Relaxed structures from a DFT study of the bcc Mo(110) / 11 atomic planes of N-terminated rock-salt TiN(111) / bcc Mo(110) junction

They can include metastable forms and reference structures, such as a clean host or a free molecule. Learned potentials proposed many of the starting structures, and made any amorphous part.

The stack (Mo98N54Ti45), relaxed in r2SCAN under constraints:
197
Lattice="5.2111 0 0 -2.4472 13.4455 0 0 0 46" pbc="T T F"
Mo 3.786 0.672 6.5
Mo 0.936 2.017 6.5
Mo 3.297 3.361 6.5
Mo 0.446 4.706 6.5
Mo 2.807 6.05 6.5
Mo -0.043 7.395 6.5
Mo 2.318 8.74 6.5
Mo -0.533 10.084 6.5
Mo 1.828 11.429 6.5
Mo -1.022 12.773 6.5
Mo 0 0 8.73
Mo 2.361 1.345 8.73
Mo -0.489 2.689 8.73
Mo 1.871 4.034 8.73
Mo -0.979 5.378 8.73
Mo 1.382 6.723 8.73
Mo -1.468 8.067 8.73
Mo 0.893 9.412 8.73
Mo -1.958 10.756 8.73
Mo 0.403 12.101 8.73
Mo 3.776 0.691 10.943
Mo 0.912 2.037 10.944
Mo 1.842 11.428 10.946
Mo -1.013 12.781 10.944
Mo 3.272 3.371 10.955
Mo 0.432 4.706 10.962
Mo 2.805 6.042 10.961
Mo -0.033 7.384 10.957
Mo 2.334 8.729 10.955
Mo -0.518 10.078 10.954
Mo 5.158 0.017 13.14
Mo 2.275 1.358 13.163
Mo 4.634 2.701 13.192
Mo 1.813 4.047 13.212
Mo 4.225 5.396 13.215
Mo 1.425 6.735 13.199
Mo -1.387 8.064 13.176
Mo 0.995 9.405 13.17
Mo -1.87 10.751 13.176
Mo 0.424 12.106 13.17
Mo 3.008 0.388 15.515
Mo 0.506 1.876 15.473
Mo 3.092 3.355 15.463
Mo 0.424 4.828 15.472
Mo 2.965 6.296 15.476
Mo 0.32 7.772 15.48
Mo 2.933 9.26 15.498
Mo 0.371 10.771 15.513
Mo -2.159 12.298 15.506
N 1.262 0.278 16.698
N 3.931 1.817 16.7
N 1.318 3.327 16.724
N 3.892 4.815 16.741
N 1.251 6.295 16.75
N 1.247 9.229 16.748
N -1.322 10.715 16.735
N 1.349 12.209 16.716
N -1.37 7.761 16.753
Ti 4.722 0.282 17.924
Ti 2.138 1.786 17.929
Ti -0.455 3.287 17.948
Ti -0.367 12.226 17.941
Ti 2.153 4.79 17.97
Ti -0.455 6.281 17.985
Ti 2.152 7.763 17.983
Ti -0.439 9.244 17.968
Ti 2.199 10.729 17.958
N 2.971 0.288 19.127
N 0.387 1.784 19.129
N 3.005 3.281 19.14
N 0.461 10.747 19.15
N -2.114 12.239 19.137
N 0.404 4.777 19.154
N 3.015 6.27 19.166
N 0.42 7.763 19.17
N 3.043 9.254 19.163
Ti 1.226 0.299 20.383
Ti 3.851 1.79 20.383
Ti 1.261 3.283 20.388
Ti 3.879 4.774 20.396
Ti 1.281 6.261 20.402
Ti -1.316 7.756 20.401
Ti 1.307 9.253 20.4
Ti -1.273 10.75 20.396
Ti 1.359 12.249 20.39
N 4.702 0.288 21.597
N 2.117 1.783 21.597
N -0.473 3.277 21.604
N 2.142 4.773 21.615
N -0.454 6.267 21.624
N 2.164 7.76 21.627
N -0.424 9.252 21.622
N 2.204 10.744 21.612
N -0.376 12.239 21.602
Ti 2.964 0.28 22.811
Ti 0.376 1.775 22.809
Ti 2.996 3.272 22.816
Ti 0.403 4.769 22.832
Ti 3.021 6.266 22.843
Ti 0.432 7.762 22.843
Ti 3.058 9.254 22.839
Ti 0.474 10.744 22.828
Ti -2.11 12.234 22.816
N 1.233 0.282 24.026
N 3.852 1.775 24.027
N 1.257 3.269 24.034
N 3.872 4.764 24.045
N -1.257 10.743 24.044
N 1.372 12.236 24.033
N 1.28 6.259 24.054
N -1.307 7.753 24.056
N 1.323 9.248 24.052
Ti 2.118 1.781 25.25
Ti 4.714 0.285 25.252
Ti -0.479 3.27 25.255
Ti 2.137 4.759 25.262
Ti -0.454 6.252 25.268
Ti 2.169 7.744 25.27
Ti -0.412 9.237 25.265
Ti 2.22 10.736 25.258
Ti -0.359 12.234 25.253
N 2.977 0.279 26.483
N 0.384 1.771 26.484
N 2.996 3.265 26.494
N 0.395 4.76 26.508
N 3.011 6.257 26.52
N 0.423 7.753 26.526
N 3.058 9.248 26.519
N 0.485 10.741 26.507
N -2.095 12.234 26.493
Ti 1.248 0.283 27.672
Ti 3.857 1.764 27.667
Ti 1.25 3.251 27.676
Ti 3.856 4.752 27.698
Ti 1.259 6.253 27.717
Ti -1.327 7.757 27.729
Ti 1.309 9.259 27.718
Ti -1.257 10.759 27.698
Ti 1.386 12.247 27.689
N 4.772 0.29 28.9
N 2.158 1.754 28.901
N -0.478 3.229 28.908
N 2.093 4.715 28.921
N -0.533 6.216 28.946
N -0.416 9.277 28.943
N 2.259 10.773 28.923
N -0.3 12.263 28.907
N 2.116 7.748 28.955
Mo 0.357 7.653 30.146
Mo 3.082 9.171 30.142
Mo 0.565 10.71 30.142
Mo -1.989 12.223 30.148
Mo 3.085 0.274 30.169
Mo 0.454 1.752 30.176
Mo 2.999 3.223 30.178
Mo 0.328 4.692 30.186
Mo 2.89 6.169 30.188
Mo 4.448 2.693 32.442
Mo 1.651 4.04 32.439
Mo 4.856 0.027 32.481
Mo 2.04 1.358 32.463
Mo 4.049 5.386 32.454
Mo 1.208 6.731 32.481
Mo 3.546 8.07 32.512
Mo 0.634 9.423 32.495
Mo 2.917 10.78 32.474
Mo 0.035 12.129 32.483
Mo 3.509 0.706 34.699
Mo 0.669 2.048 34.696
Mo 3.043 3.386 34.693
Mo 0.204 4.721 34.697
Mo 2.569 6.055 34.708
Mo -0.291 7.396 34.714
Mo 2.05 8.75 34.711
Mo -0.81 10.104 34.711
Mo 1.55 11.456 34.704
Mo -1.302 12.805 34.7
Mo 4.948 0.023 36.927
Mo 2.098 1.368 36.927
Mo 4.459 2.712 36.927
Mo 1.608 4.057 36.927
Mo 3.969 5.401 36.927
Mo 1.119 6.746 36.927
Mo 3.48 8.09 36.927
Mo 0.629 9.435 36.927
Mo 2.99 10.779 36.927
Mo 0.14 12.124 36.927
Mo 3.523 0.695 39.157
Mo 0.673 2.04 39.157
Mo 3.034 3.384 39.157
Mo 0.183 4.729 39.157
Mo 2.544 6.074 39.157
Mo -0.306 7.418 39.157
Mo 2.055 8.763 39.157
Mo -0.796 10.107 39.157
Mo 1.565 11.452 39.157
Mo -1.285 12.796 39.157

One of the parted halves (Mo49N54Ti45), relaxed in r2SCAN with the first 20 atoms held:
148
Lattice="5.2111 0 0 -2.4472 13.4455 0 0 0 46" pbc="T T F"
Mo 3.786 0.672 6.5
Mo 0.936 2.017 6.5
Mo 3.297 3.361 6.5
Mo 0.446 4.706 6.5
Mo 2.807 6.05 6.5
Mo -0.043 7.395 6.5
Mo 2.318 8.74 6.5
Mo -0.533 10.084 6.5
Mo 1.828 11.429 6.5
Mo -1.022 12.773 6.5
Mo 0 0 8.73
Mo 2.361 1.345 8.73
Mo -0.489 2.689 8.73
Mo 1.871 4.034 8.73
Mo -0.979 5.378 8.73
Mo 1.382 6.723 8.73
Mo -1.468 8.067 8.73
Mo 0.893 9.412 8.73
Mo -1.958 10.756 8.73
Mo 0.403 12.101 8.73
Mo 3.772 0.692 10.945
Mo 0.91 2.035 10.948
Mo 1.842 11.43 10.945
Mo -1.017 12.784 10.946
Mo 3.273 3.369 10.96
Mo 0.435 4.704 10.964
Mo 2.809 6.041 10.961
Mo -0.03 7.384 10.957
Mo 2.334 8.73 10.956
Mo -0.518 10.08 10.952
Mo 5.148 0.017 13.145
Mo 2.273 1.356 13.173
Mo 4.64 2.701 13.201
Mo 1.825 4.049 13.217
Mo -0.973 5.398 13.215
Mo 1.435 6.733 13.195
Mo -1.381 8.064 13.174
Mo 0.994 9.406 13.17
Mo -1.883 10.753 13.18
Mo 0.404 12.109 13.165
Mo 3.089 0.426 15.51
Mo 0.567 1.909 15.468
Mo 3.136 3.387 15.467
Mo 0.465 4.857 15.476
Mo 3.009 6.326 15.479
Mo 0.373 7.803 15.484
Mo 2.997 9.298 15.504
Mo 0.442 10.81 15.513
Mo -2.079 12.344 15.511
N 1.336 0.325 16.703
N 3.99 1.859 16.711
N 1.369 3.362 16.734
N 3.941 4.847 16.748
N 1.309 9.261 16.75
N -1.252 10.75 16.735
N 1.421 12.247 16.717
N 1.303 6.325 16.755
N -1.313 7.79 16.757
Ti 4.784 0.319 17.939
Ti 2.197 1.822 17.948
Ti -0.398 3.322 17.965
Ti 2.209 4.824 17.983
Ti -0.398 6.315 17.993
Ti 2.211 7.798 17.99
Ti -0.375 9.281 17.978
Ti 2.266 10.766 17.968
Ti -0.301 12.264 17.951
N 3.033 0.325 19.142
N 0.447 1.82 19.145
N -2.049 12.275 19.15
N 3.064 3.317 19.156
N 0.463 4.812 19.168
N 3.075 6.305 19.177
N 0.481 7.797 19.18
N 3.105 9.289 19.173
N 0.524 10.783 19.16
Ti 1.288 0.332 20.394
Ti 3.914 1.824 20.395
Ti 1.325 3.316 20.4
Ti 3.939 4.807 20.407
Ti 1.342 6.297 20.411
Ti -1.255 7.792 20.408
Ti 1.368 9.289 20.406
Ti -1.212 10.785 20.403
Ti 1.42 12.282 20.397
N 4.761 0.322 21.605
N 2.176 1.815 21.607
N -0.414 3.31 21.612
N 2.203 4.806 21.62
N -0.391 6.302 21.626
N 2.228 7.796 21.627
N -0.36 9.289 21.623
N 2.267 10.782 21.615
N -0.315 12.275 21.609
Ti 3.022 0.317 22.834
Ti 0.434 1.81 22.833
Ti 3.054 3.305 22.836
Ti 0.464 4.8 22.843
Ti 3.086 6.296 22.848
Ti 0.498 7.794 22.849
Ti 3.124 9.289 22.847
Ti 0.538 10.782 22.843
Ti -2.049 12.273 22.837
N 1.286 0.32 24.058
N 3.908 1.812 24.057
N 1.319 3.305 24.06
N 3.94 4.799 24.063
N 1.35 6.294 24.064
N -1.238 7.79 24.065
N 1.386 9.285 24.065
N -1.2 10.779 24.063
N 1.426 12.273 24.06
Ti 4.756 0.319 25.298
Ti 2.17 1.814 25.299
Ti -0.417 3.311 25.3
Ti 2.206 4.806 25.301
Ti -0.383 6.3 25.302
Ti 2.238 7.793 25.303
Ti -0.352 9.285 25.302
Ti 2.27 10.778 25.3
Ti -0.316 12.271 25.298
N 3.022 0.319 26.418
N 0.434 1.812 26.416
N 3.057 3.305 26.417
N 0.468 4.798 26.42
N 3.09 6.293 26.423
N 0.502 7.789 26.425
N 3.125 9.284 26.425
N 0.538 10.778 26.423
N -2.049 12.272 26.42
Ti 1.271 0.34 27.962
Ti 3.894 1.834 27.961
Ti 1.307 3.328 27.963
Ti 3.931 4.822 27.964
Ti 1.343 6.317 27.965
Ti -1.245 7.811 27.966
Ti 1.378 9.305 27.966
Ti -1.211 10.798 27.964
Ti 1.412 12.292 27.963
N 4.752 0.331 28.714
N 2.164 1.824 28.713
N -0.424 3.317 28.713
N 2.2 4.811 28.715
N -0.388 6.305 28.716
N 2.234 7.8 28.718
N -0.354 9.295 28.718
N 2.269 10.789 28.717
N -0.319 12.283 28.715

One of the parted halves (Mo50), relaxed in r2SCAN with the first 20 atoms held:
50
Lattice="5.2111 0 0 -2.4472 13.4455 0 0 0 46" pbc="T T F"
Mo 4.948 0.023 36.927
Mo 2.098 1.368 36.927
Mo 4.459 2.712 36.927
Mo 1.608 4.057 36.927
Mo 3.969 5.401 36.927
Mo 1.119 6.746 36.927
Mo 3.48 8.09 36.927
Mo 0.629 9.435 36.927
Mo 2.99 10.779 36.927
Mo 0.14 12.124 36.927
Mo 3.523 0.695 39.157
Mo 0.673 2.04 39.157
Mo 3.034 3.384 39.157
Mo 0.183 4.729 39.157
Mo 2.544 6.074 39.157
Mo -0.306 7.418 39.157
Mo 2.055 8.763 39.157
Mo -0.796 10.107 39.157
Mo 1.565 11.452 39.157
Mo -1.285 12.796 39.157
Mo 3.521 0.698 30.331
Mo 0.671 2.04 30.33
Mo 3.031 3.385 30.33
Mo 0.181 4.729 30.33
Mo 2.542 6.074 30.33
Mo -0.308 7.419 30.33
Mo 2.053 8.764 30.33
Mo -0.797 10.107 30.33
Mo 1.564 11.454 30.33
Mo -1.286 12.796 30.331
Mo 4.947 0.024 32.454
Mo 2.097 1.368 32.453
Mo 4.458 2.713 32.454
Mo 1.607 4.058 32.453
Mo 3.968 5.402 32.454
Mo 1.118 6.746 32.453
Mo 3.479 8.091 32.454
Mo 0.628 9.436 32.453
Mo 2.989 10.78 32.454
Mo 0.139 12.125 32.453
Mo 3.522 0.696 34.695
Mo 0.672 2.04 34.696
Mo 3.033 3.385 34.696
Mo 0.183 4.73 34.696
Mo 2.543 6.074 34.696
Mo -0.307 7.419 34.696
Mo 2.054 8.763 34.696
Mo -0.796 10.108 34.695
Mo 1.565 11.452 34.696
Mo -1.285 12.797 34.696
